Relaxed point defects in KNbP2O8 (P21/c)

Each is one defect in a periodic cell, named by the atoms that it adds and removes. Nearby atoms may have rearranged, and its site needn't be the most stable one. Unless it was free, the lattice is the bulk crystal's, which may come from another functional.

One interstitial H atom (HK8Nb8O64P16, charge +1), loosely relaxed in r2SCAN:
97
Lattice="-10.3477 0 0.0124 -0.1872 0 -11.7604 0 -11.8313 0" pbc="T T T"
O -1.818 -1.264 -11.529
O -6.851 -1.232 -11.509
K -1.705 -4.318 -11.221
K -6.274 -4.259 -11.071
O -6.556 -6.851 -10.728
O -1.188 -6.849 -10.719
H -9.163 -4.715 -10.548
O -5.619 -9.164 -10.352
O -0.447 -9.239 -10.391
O -2.858 -8.688 -10.218
P -1.468 -0.74 -10.183
O -8.067 -8.768 -10.127
P -6.581 -0.723 -10.142
P -6.692 -8.126 -10
P -1.446 -8.131 -10.04
O -10.384 -0.244 -10.025
O -5.195 -0.147 -9.912
Nb -9.247 -10.4 -9.767
Nb -4.042 -10.309 -9.772
O -7.613 -11.58 -9.589
O -2.414 -11.516 -9.621
O -9.019 -4.401 -9.615
O -3.89 -4.129 -9.578
O -6.654 -2.038 -9.22
O -1.588 -2.026 -9.227
O -1.269 -7.97 -8.434
O -6.501 -7.931 -8.403
O -4.186 -10.021 -8.051
O -9.463 -10.15 -8.05
O -5.632 -5.62 -8.017
O -0.393 -5.673 -7.89
Nb -3.981 -4.458 -7.854
O -2.819 -6.126 -7.8
Nb -9.163 -4.511 -7.737
P -1.368 -2.255 -7.656
O -8.013 -6.128 -7.569
O -10.307 -2.885 -7.556
P -6.545 -2.246 -7.633
P -1.454 -6.713 -7.484
P -6.577 -6.668 -7.448
O -7.592 -3.363 -7.398
O -5.164 -2.847 -7.395
O -2.382 -3.349 -7.3
O -6.816 -1.02 -6.871
O -1.51 -1.023 -6.868
K -6.686 -10.231 -6.57
K -1.517 -10.241 -6.542
O -6.253 -7.174 -6.097
O -1.25 -7.222 -6.111
O -4.202 -4.766 -5.66
O -9.369 -4.583 -5.592
K -8.988 -1.581 -5.162
K -3.798 -1.62 -5.157
O -8.956 -10.825 -4.898
O -3.789 -10.842 -4.876
O -8.165 -8.472 -4.472
O -3.005 -8.487 -4.438
O -5.425 -9.031 -4.262
P -3.934 -5.217 -4.27
O -0.23 -9.016 -4.249
P -9.102 -5.176 -4.226
P -9.164 -9.589 -4.129
P -4.013 -9.6 -4.121
O -7.683 -5.683 -4.079
O -2.514 -5.698 -4.02
Nb -6.571 -7.394 -3.871
Nb -1.414 -7.404 -3.859
O -10.093 -6.237 -3.798
O -4.914 -6.247 -3.721
O -6.314 -1.765 -3.713
O -0.996 -1.642 -3.722
O -4.119 -3.908 -3.373
O -9.273 -3.978 -3.192
O -8.929 -9.805 -2.548
O -3.82 -9.792 -2.532
O -2.91 -0.257 -2.171
O -6.754 -7.633 -2.144
O -1.546 -7.637 -2.128
O -8.119 -0.312 -2.146
Nb -6.464 -1.466 -1.997
Nb -1.261 -1.406 -2.01
O -5.319 -11.643 -1.834
P -3.844 -3.666 -1.806
O -0.144 -11.565 -1.731
O -2.455 -3.041 -1.749
P -9.056 -11.075 -1.588
P -3.918 -11.09 -1.612
P -9.041 -3.665 -1.617
O -7.63 -3.098 -1.547
O -4.883 -2.611 -1.418
O -10.064 -2.563 -1.348
O -3.948 -4.912 -1.018
K -9.168 -7.553 -0.674
K -4.097 -7.545 -0.719
O -9.226 -4.844 -0.724
O -8.703 -10.566 -0.24
O -3.641 -10.6 -0.24

One interstitial H atom (HK8Nb8O64P16, charge -1), loosely relaxed in r2SCAN:
97
Lattice="-10.3477 0 0.0124 -0.1872 0 -11.7604 0 -11.8313 0" pbc="T T T"
O -1.712 -1.252 -11.469
O -6.995 -1.201 -11.541
H -3.846 -2.779 -11.292
K -6.828 -4.378 -11.144
K -1.157 -4.349 -10.991
O -1.263 -6.967 -10.808
O -6.524 -6.929 -10.772
O -5.682 -9.269 -10.375
O -0.514 -9.333 -10.387
O -8.115 -8.773 -10.18
P -6.651 -0.749 -10.173
O -2.918 -8.748 -10.143
P -1.458 -0.768 -10.092
P -6.713 -8.186 -10.031
P -1.493 -8.203 -10.042
O -5.222 -0.247 -9.995
Nb -4.098 -10.385 -9.786
O -10.387 -0.267 -9.839
Nb -9.263 -10.406 -9.747
O -7.604 -11.545 -9.575
O -2.448 -11.55 -9.592
O -3.569 -4.344 -9.553
O -9.049 -4.145 -9.572
O -6.779 -2.055 -9.26
O -1.63 -2.052 -9.158
O -1.231 -7.994 -8.468
O -6.527 -7.996 -8.441
O -4.309 -10.124 -8.067
O -5.622 -5.695 -8.136
O -9.432 -10.084 -8.032
O -0.438 -5.649 -8.049
Nb -3.957 -4.56 -7.85
Nb -9.165 -4.456 -7.846
O -2.808 -6.249 -7.675
O -8.022 -6.128 -7.745
P -6.527 -2.272 -7.675
O -5.14 -2.893 -7.6
P -1.415 -2.264 -7.565
P -6.615 -6.681 -7.529
P -1.381 -6.724 -7.506
O -10.351 -2.847 -7.433
O -7.569 -3.341 -7.303
O -2.422 -3.358 -7.207
O -6.691 -1.017 -6.923
O -1.592 -0.999 -6.833
K -6.678 -10.241 -6.496
K -1.497 -10.23 -6.501
O -6.34 -7.162 -6.155
O -1.02 -7.241 -6.163
O -4.308 -4.94 -5.806
O -9.402 -4.697 -5.632
K -8.968 -1.606 -5.166
K -3.86 -1.686 -5.123
O -3.831 -10.887 -4.884
O -8.954 -10.824 -4.856
O -2.944 -8.56 -4.547
O -8.132 -8.484 -4.427
O -5.383 -9.008 -4.279
O -0.218 -8.995 -4.252
P -9.113 -5.186 -4.257
P -3.968 -5.107 -4.336
P -3.985 -9.612 -4.16
O -2.551 -5.773 -4.236
P -9.162 -9.568 -4.107
O -7.693 -5.68 -4.045
Nb -6.509 -7.337 -3.863
Nb -1.437 -7.338 -3.919
O -6.355 -1.621 -3.787
O -10.092 -6.215 -3.716
O -4.913 -6.215 -3.735
O -1.088 -1.746 -3.694
O -4.04 -3.843 -3.588
O -9.269 -3.886 -3.334
O -3.741 -9.788 -2.569
O -8.986 -9.798 -2.507
O -1.648 -7.592 -2.194
O -8.149 -0.292 -2.155
O -6.701 -7.631 -2.142
Nb -6.461 -1.416 -2.053
O -2.957 -0.298 -2.125
Nb -1.314 -1.483 -1.979
O -5.36 -11.529 -1.852
O -0.195 -11.612 -1.782
P -9.023 -3.663 -1.758
O -7.628 -3.054 -1.663
P -9.121 -11.099 -1.591
P -3.928 -11.062 -1.628
O -2.459 -3.064 -1.496
O -10.056 -2.601 -1.377
O -4.905 -2.424 -1.429
O -9.154 -4.919 -0.99
P -3.818 -3.331 -0.808
K -9.211 -7.555 -0.745
K -4.054 -7.369 -0.728
O -4.2 -4.755 -0.7
O -3.64 -10.572 -0.254
O -8.812 -10.63 -0.215

One interstitial H atom (HK8Nb8O64P16, atomic moments summing to 0.9 μB), loosely relaxed in r2SCAN:
97
Lattice="-10.3477 0 0.0124 -0.1872 0 -11.7604 0 -11.8313 0" pbc="T T T"
O -1.816 -1.251 -11.527
O -6.857 -1.245 -11.492
K -1.642 -4.297 -11.125
K -6.294 -4.271 -10.999
O -6.534 -6.878 -10.73
O -1.235 -6.877 -10.74
H -9.14 -4.654 -10.62
O -5.629 -9.197 -10.357
O -0.457 -9.245 -10.381
O -2.883 -8.714 -10.229
P -1.472 -0.739 -10.172
O -8.063 -8.767 -10.094
P -6.589 -0.739 -10.118
P -6.676 -8.138 -9.977
P -1.475 -8.148 -10.031
O -10.389 -0.23 -10.029
O -5.197 -0.156 -9.914
Nb -9.253 -10.393 -9.756
Nb -4.053 -10.323 -9.762
O -8.977 -4.39 -9.689
O -7.614 -11.57 -9.594
O -2.416 -11.504 -9.622
O -3.877 -4.152 -9.587
O -6.66 -2.026 -9.188
O -1.608 -2.009 -9.223
O -1.327 -7.994 -8.436
O -6.441 -7.946 -8.398
O -9.472 -10.162 -8.038
O -4.196 -10.035 -8.043
O -5.635 -5.618 -7.993
O -0.476 -5.683 -7.943
Nb -3.977 -4.456 -7.861
O -2.888 -6.171 -7.77
Nb -9.145 -4.497 -7.799
P -6.511 -2.232 -7.582
P -1.363 -2.239 -7.637
P -1.483 -6.702 -7.498
O -8.028 -6.232 -7.547
O -10.29 -2.768 -7.534
P -6.586 -6.671 -7.434
O -5.1 -2.809 -7.417
O -7.52 -3.317 -7.275
O -2.378 -3.346 -7.302
O -6.702 -0.959 -6.859
O -1.594 -0.995 -6.876
K -6.681 -10.204 -6.58
K -1.558 -10.228 -6.574
O -6.212 -7.194 -6.089
O -1.292 -7.237 -6.12
O -4.208 -4.739 -5.639
O -9.403 -4.587 -5.603
K -8.989 -1.606 -5.275
K -3.814 -1.621 -5.221
O -3.793 -10.854 -4.869
O -8.93 -10.846 -4.888
O -8.159 -8.483 -4.485
O -3.007 -8.499 -4.455
O -5.424 -9.037 -4.253
O -0.221 -9.032 -4.289
P -9.113 -5.174 -4.257
P -3.931 -5.206 -4.261
P -9.156 -9.6 -4.142
P -4.013 -9.605 -4.123
O -7.692 -5.687 -4.096
O -2.514 -5.701 -4.016
Nb -6.57 -7.387 -3.891
Nb -1.407 -7.411 -3.897
O -10.089 -6.247 -3.8
O -4.912 -6.237 -3.709
O -6.293 -1.755 -3.688
O -1.004 -1.645 -3.71
O -4.105 -3.902 -3.35
O -9.28 -3.975 -3.217
O -8.94 -9.8 -2.554
O -3.806 -9.797 -2.534
O -1.544 -7.671 -2.172
O -6.761 -7.63 -2.167
O -2.915 -0.269 -2.166
O -8.108 -0.301 -2.132
Nb -6.461 -1.464 -1.976
Nb -1.261 -1.406 -2
O -5.32 -11.636 -1.824
P -3.84 -3.666 -1.782
O -0.141 -11.569 -1.734
P -9.044 -3.668 -1.651
O -2.447 -3.045 -1.72
P -9.056 -11.065 -1.587
P -3.915 -11.09 -1.609
O -7.633 -3.098 -1.57
O -10.055 -2.557 -1.362
O -4.876 -2.601 -1.402
O -3.958 -4.91 -0.995
O -9.238 -4.85 -0.769
K -4.077 -7.549 -0.712
K -9.166 -7.551 -0.646
O -3.634 -10.602 -0.239
O -8.71 -10.549 -0.241

One interstitial H atom (HK8Nb8O64P16, charge +1), relaxed in HSE06:
97
Lattice="-10.3477 0 0.0124 -0.1872 0 -11.7604 0 -11.8313 0" pbc="T T T"
O -1.8 -1.278 -11.536
O -6.831 -1.238 -11.52
K -1.722 -4.357 -11.25
K -6.279 -4.281 -11.107
O -6.557 -6.877 -10.709
O -1.21 -6.878 -10.708
H -9.164 -4.704 -10.537
O -0.438 -9.247 -10.357
O -5.605 -9.172 -10.315
O -2.849 -8.729 -10.188
P -6.588 -0.731 -10.152
P -1.472 -0.75 -10.191
O -8.051 -8.799 -10.095
P -1.448 -8.154 -10.017
P -6.685 -8.145 -9.975
O -10.403 -0.229 -10.022
O -5.216 -0.14 -9.907
Nb -9.247 -10.414 -9.762
Nb -4.044 -10.33 -9.765
O -7.634 -11.605 -9.613
O -2.441 -11.547 -9.642
O -9.036 -4.449 -9.601
O -3.895 -4.189 -9.573
O -6.659 -2.037 -9.231
O -1.582 -2.028 -9.235
O -1.268 -7.971 -8.421
O -6.505 -7.936 -8.387
O -9.447 -10.189 -8.055
O -4.179 -10.081 -8.053
O -5.613 -5.647 -7.98
Nb -3.982 -4.479 -7.859
O -2.803 -6.123 -7.797
O -0.377 -5.697 -7.85
Nb -9.161 -4.526 -7.744
P -6.55 -2.266 -7.653
P -1.373 -2.276 -7.673
O -8 -6.119 -7.57
O -10.326 -2.928 -7.577
P -1.454 -6.725 -7.47
P -6.578 -6.68 -7.433
O -7.609 -3.369 -7.434
O -5.18 -2.884 -7.424
O -2.401 -3.353 -7.331
O -1.498 -1.054 -6.874
O -6.809 -1.049 -6.879
K -6.662 -10.274 -6.528
K -1.493 -10.28 -6.511
O -6.279 -7.191 -6.082
O -1.272 -7.24 -6.102
O -4.173 -4.744 -5.667
O -9.34 -4.566 -5.612
K -3.829 -1.574 -5.2
K -9.024 -1.532 -5.2
O -8.966 -10.796 -4.887
O -3.802 -10.815 -4.863
O -8.146 -8.469 -4.432
O -2.985 -8.484 -4.398
P -3.931 -5.2 -4.279
O -5.408 -8.995 -4.231
O -0.215 -8.983 -4.229
P -9.099 -5.162 -4.247
P -9.16 -9.569 -4.107
P -4.007 -9.58 -4.096
O -7.693 -5.689 -4.087
O -2.525 -5.702 -4.014
Nb -6.565 -7.375 -3.862
Nb -1.407 -7.385 -3.857
O -10.111 -6.207 -3.849
O -4.931 -6.213 -3.75
O -6.329 -1.706 -3.718
O -1.019 -1.596 -3.72
O -4.11 -3.894 -3.388
O -9.27 -3.972 -3.216
O -8.939 -9.804 -2.534
O -3.817 -9.792 -2.518
O -6.732 -7.588 -2.146
O -1.517 -7.591 -2.137
O -8.095 -0.282 -2.123
O -2.893 -0.235 -2.147
Nb -6.466 -1.447 -2.008
Nb -1.265 -1.392 -2.014
O -5.304 -11.648 -1.839
P -3.849 -3.642 -1.827
O -2.469 -3.008 -1.764
O -0.128 -11.584 -1.733
P -9.055 -11.067 -1.577
P -3.916 -11.084 -1.602
P -9.043 -3.646 -1.65
O -7.642 -3.065 -1.585
O -4.899 -2.599 -1.458
O -10.079 -2.562 -1.389
O -3.946 -4.882 -1.036
O -9.213 -4.816 -0.751
K -4.068 -7.52 -0.693
K -9.146 -7.531 -0.643
O -8.723 -10.556 -0.228
O -3.663 -10.595 -0.229

One interstitial H atom (HK8Nb8O64P16, atomic moments summing to 0.9 μB), loosely relaxed in HSE06:
97
Lattice="-10.3477 0 0.0124 -0.1872 0 -11.7604 0 -11.8313 0" pbc="T T T"
O -6.845 -1.259 -11.509
O -1.788 -1.273 -11.543
K -1.679 -4.35 -11.175
K -6.278 -4.293 -11.03
O -6.538 -6.907 -10.719
O -1.255 -6.906 -10.726
H -9.145 -4.629 -10.596
O -0.445 -9.252 -10.343
O -5.615 -9.209 -10.326
O -2.87 -8.761 -10.203
P -1.472 -0.757 -10.187
O -8.047 -8.802 -10.055
P -6.6 -0.751 -10.138
P -6.668 -8.159 -9.956
P -1.476 -8.17 -10.006
O -10.405 -0.225 -10.024
O -5.22 -0.16 -9.92
Nb -4.056 -10.353 -9.764
O -2.445 -11.547 -9.657
Nb -9.254 -10.409 -9.749
O -8.997 -4.409 -9.659
O -7.64 -11.6 -9.626
O -3.881 -4.222 -9.592
O -6.677 -2.035 -9.211
O -1.602 -2.026 -9.243
O -1.332 -7.992 -8.42
O -6.428 -7.943 -8.387
O -4.181 -10.098 -8.052
O -9.466 -10.209 -8.041
O -5.627 -5.623 -7.957
O -0.469 -5.688 -7.911
Nb -3.974 -4.483 -7.87
Nb -9.15 -4.502 -7.784
O -2.881 -6.173 -7.744
P -1.374 -2.263 -7.662
O -8.019 -6.219 -7.553
P -6.507 -2.247 -7.615
P -1.477 -6.708 -7.48
O -10.302 -2.783 -7.547
O -5.104 -2.843 -7.472
P -6.588 -6.677 -7.425
O -2.382 -3.378 -7.349
O -7.535 -3.307 -7.305
O -6.663 -0.98 -6.883
O -1.624 -1.033 -6.894
K -1.541 -10.266 -6.539
K -6.64 -10.235 -6.525
O -6.231 -7.205 -6.083
O -1.284 -7.247 -6.111
O -4.179 -4.709 -5.651
O -9.373 -4.552 -5.614
K -9.019 -1.559 -5.319
K -3.88 -1.578 -5.261
O -8.945 -10.819 -4.87
O -3.815 -10.823 -4.847
O -8.138 -8.48 -4.445
O -2.985 -8.493 -4.405
O -0.208 -8.993 -4.255
P -9.111 -5.152 -4.271
P -3.931 -5.184 -4.274
O -5.407 -8.992 -4.207
P -9.153 -9.577 -4.116
P -4.008 -9.582 -4.088
O -7.704 -5.686 -4.107
O -2.53 -5.703 -4.015
Nb -6.569 -7.357 -3.888
Nb -1.398 -7.382 -3.894
O -10.11 -6.205 -3.845
O -4.934 -6.195 -3.742
O -6.323 -1.714 -3.695
O -1.016 -1.621 -3.708
O -4.096 -3.885 -3.368
O -9.272 -3.96 -3.23
O -8.948 -9.798 -2.536
O -3.804 -9.8 -2.51
O -6.754 -7.572 -2.171
O -1.506 -7.606 -2.173
O -2.894 -0.256 -2.151
O -8.083 -0.273 -2.101
Nb -6.466 -1.454 -1.987
Nb -1.258 -1.405 -2.005
O -5.303 -11.653 -1.832
P -3.845 -3.644 -1.806
O -0.123 -11.593 -1.735
P -9.043 -3.651 -1.67
O -2.46 -3.02 -1.728
P -9.056 -11.059 -1.575
P -3.91 -11.098 -1.602
O -7.641 -3.068 -1.593
O -10.069 -2.561 -1.387
O -4.891 -2.594 -1.439
O -3.961 -4.885 -1.022
O -9.22 -4.832 -0.79
K -4.044 -7.517 -0.678
K -9.14 -7.525 -0.609
O -3.652 -10.619 -0.229
O -8.738 -10.532 -0.229

One interstitial H atom (HK8Nb8O64P16, charge -1), loosely relaxed in HSE06:
97
Lattice="-10.3477 0 0.0124 -0.1872 0 -11.7604 0 -11.8313 0" pbc="T T T"
O -1.683 -1.251 -11.478
O -6.977 -1.208 -11.542
H -3.876 -2.76 -11.318
K -6.844 -4.421 -11.186
K -1.176 -4.377 -11.021
O -6.525 -6.954 -10.762
O -1.278 -6.986 -10.795
O -0.497 -9.327 -10.354
O -5.666 -9.271 -10.342
O -8.1 -8.798 -10.158
P -6.653 -0.752 -10.176
O -2.906 -8.776 -10.114
P -1.457 -0.767 -10.1
P -6.706 -8.201 -10.009
P -1.492 -8.215 -10.018
O -5.237 -0.23 -9.988
Nb -4.096 -10.396 -9.777
O -10.402 -0.247 -9.829
Nb -9.26 -10.413 -9.739
O -7.624 -11.566 -9.592
O -2.467 -11.57 -9.613
O -3.593 -4.383 -9.562
O -9.053 -4.203 -9.576
O -6.769 -2.053 -9.265
O -1.621 -2.05 -9.173
O -1.24 -7.994 -8.452
O -6.53 -7.996 -8.427
O -4.295 -10.157 -8.068
O -5.604 -5.718 -8.111
O -9.405 -10.123 -8.03
O -0.417 -5.673 -8.017
Nb -3.959 -4.573 -7.864
Nb -9.163 -4.475 -7.857
O -2.792 -6.232 -7.676
O -8.007 -6.122 -7.744
P -6.529 -2.293 -7.691
O -5.154 -2.93 -7.614
P -1.416 -2.285 -7.59
P -6.613 -6.689 -7.519
P -1.381 -6.73 -7.493
O -10.362 -2.882 -7.463
O -7.584 -3.346 -7.337
O -2.436 -3.363 -7.247
O -6.679 -1.048 -6.926
O -1.581 -1.031 -6.842
K -6.65 -10.28 -6.457
K -1.463 -10.271 -6.457
O -1.042 -7.256 -6.151
O -6.365 -7.169 -6.144
O -4.288 -4.933 -5.826
O -9.37 -4.686 -5.647
K -8.999 -1.565 -5.207
K -3.88 -1.676 -5.135
O -3.84 -10.864 -4.871
O -8.968 -10.794 -4.845
O -2.931 -8.558 -4.514
O -8.114 -8.48 -4.391
P -3.97 -5.092 -4.356
O -5.369 -8.979 -4.253
P -9.112 -5.18 -4.272
O -0.205 -8.96 -4.222
O -2.571 -5.78 -4.23
P -3.981 -9.596 -4.138
P -9.158 -9.546 -4.085
O -7.707 -5.693 -4.046
Nb -6.505 -7.322 -3.862
Nb -1.438 -7.322 -3.918
O -10.113 -6.19 -3.752
O -4.934 -6.188 -3.777
O -6.367 -1.586 -3.772
O -1.114 -1.702 -3.686
O -4.037 -3.828 -3.617
O -9.264 -3.885 -3.354
O -3.749 -9.79 -2.556
O -8.985 -9.796 -2.497
O -1.643 -7.55 -2.203
O -6.681 -7.586 -2.148
O -8.125 -0.266 -2.132
O -2.938 -0.274 -2.094
Nb -1.318 -1.467 -1.978
Nb -6.463 -1.406 -2.047
O -5.346 -11.545 -1.851
O -0.178 -11.623 -1.796
P -9.03 -3.646 -1.786
O -7.644 -3.028 -1.687
P -9.118 -11.092 -1.585
P -3.93 -11.056 -1.615
O -2.47 -3.037 -1.501
O -10.073 -2.595 -1.419
O -4.919 -2.435 -1.448
O -9.155 -4.895 -1.011
P -3.826 -3.321 -0.826
K -9.193 -7.533 -0.728
K -4.024 -7.347 -0.693
O -4.191 -4.747 -0.717
O -8.839 -10.624 -0.206
O -3.666 -10.561 -0.242
